Relaxed structures: Sr2OPo

In Sr2OPo, every Sr atom was replaced by Ca, Ba or Pb. Each began in the structure of Sr2OPo, and the atoms and the lattice relaxed within its symmetry.

Sr2OPo (P4/nmm), relaxed in PBEsol (VASP):
{"group": "P4/nmm", "origin": 2, "cell": {"a": 4.796, "c": 9.541}, "sites": [["O", "2c", 0.25, 0.25, 0.9196], ["Po", "2c", 0.25, 0.25, 0.3072], ["Sr", "2a", 0.25, 0.75, 0], ["Sr", "2c", 0.25, 0.25, 0.6733]]}

Sr2OPo (P4/nmm), relaxed in BEEF-vdW (VASP):
{"group": "P4/nmm", "origin": 2, "cell": {"a": 4.907, "c": 9.818}, "sites": [["O", "2c", 0.25, 0.25, 0.9208], ["Po", "2c", 0.25, 0.25, 0.3106], ["Sr", "2a", 0.25, 0.75, 0], ["Sr", "2c", 0.25, 0.25, 0.6761]]}

Ca2OPo (P4/nmm), relaxed in r2SCAN (VASP):
{"group": "P4/nmm", "origin": 2, "cell": {"a": 4.571, "c": 9.185}, "sites": [["Ca", "2a", 0.25, 0.75, 0], ["Ca", "2c", 0.25, 0.25, 0.6805], ["O", "2c", 0.25, 0.25, 0.9251], ["Po", "2c", 0.25, 0.25, 0.3149]]}

Ca2OPo (P4/nmm), relaxed in PBEsol (VASP):
{"group": "P4/nmm", "origin": 2, "cell": {"a": 4.531, "c": 9.067}, "sites": [["Ca", "2a", 0.25, 0.75, 0], ["Ca", "2c", 0.25, 0.25, 0.6803], ["O", "2c", 0.25, 0.25, 0.925], ["Po", "2c", 0.25, 0.25, 0.3145]]}

Ba2OPo (P4/nmm), relaxed in PBEsol (VASP):
{"group": "P4/nmm", "origin": 2, "cell": {"a": 5.05, "c": 10.019}, "sites": [["Ba", "2a", 0.25, 0.75, 0], ["Ba", "2c", 0.25, 0.25, 0.6707], ["O", "2c", 0.25, 0.25, 0.9121], ["Po", "2c", 0.25, 0.25, 0.2976]]}

Pb2OPo (P4/nmm), relaxed in PBEsol (VASP):
{"group": "P4/nmm", "origin": 2, "cell": {"a": 4.74, "c": 9.584}, "sites": [["O", "2c", 0.25, 0.25, 0.9122], ["Pb", "2a", 0.25, 0.75, 0], ["Pb", "2c", 0.25, 0.25, 0.6727], ["Po", "2c", 0.25, 0.25, 0.2995]]}

Pb2OPo (P4/nmm), relaxed in BEEF-vdW (VASP):
{"group": "P4/nmm", "origin": 2, "cell": {"a": 4.884, "c": 9.888}, "sites": [["O", "2c", 0.25, 0.25, 0.9139], ["Pb", "2a", 0.25, 0.75, 0], ["Pb", "2c", 0.25, 0.25, 0.6786], ["Po", "2c", 0.25, 0.25, 0.2991]]}
